Relaxed structures from a DFT study of the gas-phase ligand exchange RhCl(PF3)2 + AlI3 → RhI(PF3)2 + AlClI2

They can include metastable forms and fragments. Learned potentials proposed many of the starting structures.

A free molecule (6 F, 1 I, 2 P and 1 Rh atoms, singlet), relaxed in ωB97X-D3(BJ):
10
pbc="F F F"
Rh -0.076 1.004 0.814
F -0.42 -2.197 1.076
P 0.556 -1.001 1.286
F 1.803 -1.612 0.581
F 0.96 -1.275 2.769
F 0.391 1.312 -2.266
P -0.416 0.555 -1.185
F -1.845 0.723 -1.754
F -0.145 -0.901 -1.678
I -0.807 3.392 0.356

The products' complex (1 Al, 1 Cl, 6 F, 3 I, 2 P and 1 Rh atoms, singlet), relaxed in ωB97X-D3(BJ):
14
pbc="F F F"
Rh 0.412 -0.265 -0.336
Cl -2.416 -0.967 1.58
F 0.85 2.161 -2.349
P -0.233 1.241 -1.714
F -0.991 0.85 -3.011
F -1.201 2.339 -1.193
F 2.853 1.047 1.239
P 1.339 1.196 0.917
F 1.336 2.7 0.509
F 0.795 1.345 2.36
Al -1.233 -2.539 0.839
I -0.85 -2.196 -1.673
I 1.223 -2.077 1.452
I -1.881 -4.835 1.381

An intermediate (1 Al, 1 Cl, 6 F, 3 I, 2 P and 1 Rh atoms, singlet), relaxed in ωB97X-D3(BJ):
14
pbc="F F F"
Rh -0.325 0.253 -0.111
Cl -2.377 -0.963 -0.739
F 2.661 1.209 -0.446
P 1.325 1.526 0.275
F 1.201 3.028 -0.099
F 1.87 1.691 1.726
F -1.622 -1.252 2.362
P -0.501 -0.258 1.964
F 0.704 -0.944 2.665
F -0.773 0.858 3.011
Al -0.958 -1.381 -2.366
I -0.245 1.071 -2.671
I -1.928 -2.408 -4.353
I 0.969 -2.433 -1.217

An intermediate (1 Al, 1 Cl, 6 F, 3 I, 2 P and 1 Rh atoms, singlet), relaxed in ωB97X-D3(BJ):
14
pbc="F F F"
Rh 0.032 -0.093 0.407
Cl 1.044 1.68 1.795
F -2.233 1.29 -1.37
P -1.78 1.006 0.089
F -1.854 2.446 0.66
F -3.123 0.45 0.643
F 0.031 -2.363 -1.779
P -0.758 -1.801 -0.568
F -2.177 -1.757 -1.209
F -0.911 -3.112 0.249
Al 2.699 0.914 0.566
I 1.911 1.256 -1.759
I 2.196 -1.564 1.034
I 4.923 1.647 1.241
